Relaxed point defects in BeCdGe2As4 (I-4)

Each is one defect in a periodic cell, named by the atoms that it adds and removes. Nearby atoms may have rearranged, and its site needn't be the most stable one. Unless it was free, the lattice is the bulk crystal's, which may come from another functional.

One interstitial Li atom (As64Be16Cd16Ge32Li, charge +1), relaxed in r2SCAN:
129
Lattice="0 -11.3209 -11.2025 -11.3209 0 -11.2025 11.3209 0 -11.2025" pbc="T T T"
Cd 0 -8.483 -30.786
As 1.57 -9.904 -29.3
Ge -5.661 -11.317 -27.993
Ge 0.054 -11.291 -27.958
Ge 0.003 -5.661 -28.001
As -1.423 -9.766 -26.705
As 4.24 -9.767 -26.715
As 1.426 -7.216 -26.718
Cd 2.839 -11.31 -25.179
Cd 8.479 -11.312 -25.2
Ge 0.005 -8.486 -25.208
Cd -2.817 -5.669 -25.2
Cd 2.822 -5.671 -25.179
As -4.385 -9.901 -23.694
As 1.274 -9.895 -23.688
As 6.934 -9.899 -23.687
As -1.271 -7.081 -23.687
As 4.389 -7.085 -23.688
As 1.276 -4.231 -23.69
Be 5.643 -11.315 -22.422
Ge -8.489 -8.491 -22.399
Ge -2.824 -8.5 -22.404
Ge 2.832 -8.491 -22.398
Be 0.026 -5.669 -22.422
As -7.061 -10.042 -21.119
As -1.403 -10.048 -21.115
As 4.253 -10.043 -21.112
As 9.927 -10.03 -21.129
As -4.261 -6.953 -21.127
As 1.412 -6.94 -21.109
As 7.068 -6.936 -21.113
As -1.402 -4.384 -21.117
As 4.261 -4.385 -21.115
As 1.418 -1.267 -21.124
Li -2.825 -2.834 -19.663
Ge -8.48 -11.318 -19.614
Ge 2.824 -11.316 -19.613
Ge 8.501 -11.263 -19.606
Cd -5.66 -8.497 -19.584
Cd 0.007 -8.499 -19.593
Cd 5.655 -8.482 -19.592
Ge -2.838 -5.715 -19.606
Ge 2.839 -5.662 -19.613
Cd 0.063 -2.811 -19.567
Cd 5.663 -2.829 -19.586
As -4.103 -9.915 -18.089
As 1.557 -9.913 -18.085
As 7.207 -9.895 -18.079
As -7.228 -7.076 -18.098
As -1.544 -7.085 -18.08
As 4.106 -7.066 -18.085
As 9.765 -7.064 -18.089
As -4.126 -4.299 -18.056
As 1.571 -4.266 -18.077
As 7.22 -4.252 -18.09
As -1.532 -1.359 -18.056
As 4.104 -1.406 -18.091
Be -8.487 -8.492 -16.81
Be -2.833 -8.499 -16.813
Be 2.834 -8.491 -16.816
Be 8.502 -8.484 -16.812
Ge -5.711 -5.691 -16.756
Ge 0.004 -5.664 -16.791
Ge 5.667 -5.66 -16.798
Be -2.826 -2.831 -16.792
Be 2.844 -2.832 -16.815
Ge 5.66 0.001 -16.799
As -1.422 -9.766 -15.511
As 4.235 -9.766 -15.508
As -4.233 -7.217 -15.506
As 1.43 -7.217 -15.511
As 7.088 -7.217 -15.513
As -7.102 -4.102 -15.499
As -1.418 -4.108 -15.51
As 4.238 -4.112 -15.512
As 9.899 -4.109 -15.518
As -4.238 -1.555 -15.512
As 1.446 -1.561 -15.501
As 7.087 -1.553 -15.521
Ge -5.663 -8.493 -14.006
Ge -0.001 -8.487 -14.01
Ge 5.664 -8.491 -14.01
Cd -2.833 -5.654 -13.983
Cd 2.831 -5.66 -13.984
Ge -5.661 -2.83 -14.007
Ge 0.002 -2.829 -14.007
Ge 5.658 -2.823 -14.022
Cd -8.491 0.001 -13.984
Cd -2.827 -0.006 -13.983
As 1.274 -9.894 -12.492
As -1.274 -7.078 -12.492
As 4.389 -7.085 -12.491
As 6.924 -4.251 -12.515
As -4.388 -4.235 -12.486
As 1.273 -4.239 -12.488
As -6.932 -1.419 -12.488
As -1.27 -1.424 -12.486
As 4.388 -1.428 -12.487
As 10.061 -1.406 -12.514
Ge 8.494 -2.83 -11.282
Be 0.009 -11.317 -11.218
Ge -2.833 -8.482 -11.202
Be -5.656 -5.662 -11.214
Be 0.002 -5.661 -11.214
Be 5.66 -5.666 -11.217
Ge -8.481 -2.832 -11.197
Ge -2.829 -2.83 -11.193
Ge 2.825 -2.829 -11.197
Be -5.654 -0.001 -11.214
Be 0.004 -0.001 -11.214
As 1.405 -6.941 -9.914
As -1.402 -4.385 -9.913
As 4.248 -4.395 -9.923
As -4.254 -1.277 -9.91
As 1.405 -1.278 -9.91
As 7.069 -1.278 -9.913
Ge -2.828 -5.658 -8.41
Ge 2.821 -5.661 -8.411
Cd -0.002 -2.831 -8.384
Cd 5.6 -2.848 -8.365
Ge -2.83 0 -8.41
As 1.558 -4.252 -6.887
As -1.557 -1.406 -6.888
As 4.092 -1.393 -6.875
Be -2.826 -2.831 -5.617
Be 2.825 -2.83 -5.613
Ge -0.002 0 -5.595
As 1.428 -1.55 -4.312
Ge 0.006 -2.835 -2.82
